ScZrN2 (R-3m)

This crystal was derived from ScTiN2 (R-3m; itself a constructed crystal) by replacing Ti by Zr.

Method
We optimised the atoms and lattice with plane-wave r2SCAN in our DFT code, keeping the symmetry. For comparison we relaxed it with the hybrid HSE06 (our DFT code).

Computing times, on virtual CPUs of a shared Intel Xeon server
Method | k-points | One run
r2SCAN (our DFT code) | 14×14×14 | 85 s on 1 CPU
LAK (VASP) | 14×14×14 | not given
HSE06 (our DFT code) | 11×11×11 | 59 s on 4 CPUs
One run is the wall time to compute the 4-atom cell from scratch, at fixed geometry with those k-points, plus any analysis of its bands, orbitals and charges, which differs between methods.

The plasma energy is the unscreened one, from the bands' slopes on the Fermi surface, which was sampled on a fine grid of its own, and not on the k-mesh. It is not the plasmon's energy, which is shifted by transitions between bands. Among metals that have been measured, Drude fits to optical data mostly come within 10% of such values for simple and noble metals. They are up to about 40% lower for transition metals and their compounds, and lower still for strongly correlated ones. The mean over directions is a root mean square. The resistivity is only the part that phonons cause in a perfect, ordered crystal, by the Boltzmann equation with harmonic phonons and no thermal expansion. In tests, half of 74 compounds measured 1.1 to 2 times r2SCAN's value, or 1.2 to 2.1 times PBEsol's, in part from their defects. A quarter measured more, carbides often several times as much, and a few about a third less than was computed. The mean over directions is the inverse of the mean conductivity, and is near a polycrystal's value. HSE06 tends to make a metal's bands too wide and its moments too large, so a GGA is often nearer to measurement.

Structure
The crystal is trigonal (R-3m). Its primitive cell in extended XYZ format, in Å:
4
Lattice="3.2107 0 0 -1.6054 -2.7806 0 0 1.8537 -5.2459" pbc="T T T"
N 1.605 -0.927 -1.31
N 0 0 -3.936
Sc 0 0 0
Zr 1.605 0.927 -2.623

Properties
Property | r2SCAN | HSE06
Formation energy (eV/atom) | −2.108 | −2.001
Volume per atom (Å³) | 11.71 | 11.57
Resistivity from phonons at 300 K (mean over directions), in μΩ cm | 13.4 | n/a
Drude plasma energy (mean over directions), in eV | 6.52 | n/a

It has no band gap in r2SCAN, and the states at the Fermi level are mainly Zr d and Sc d. It has none in HSE06 either.

Stability
At 0 K, r2SCAN finds no imaginary vibration in a supercell of 500 atoms.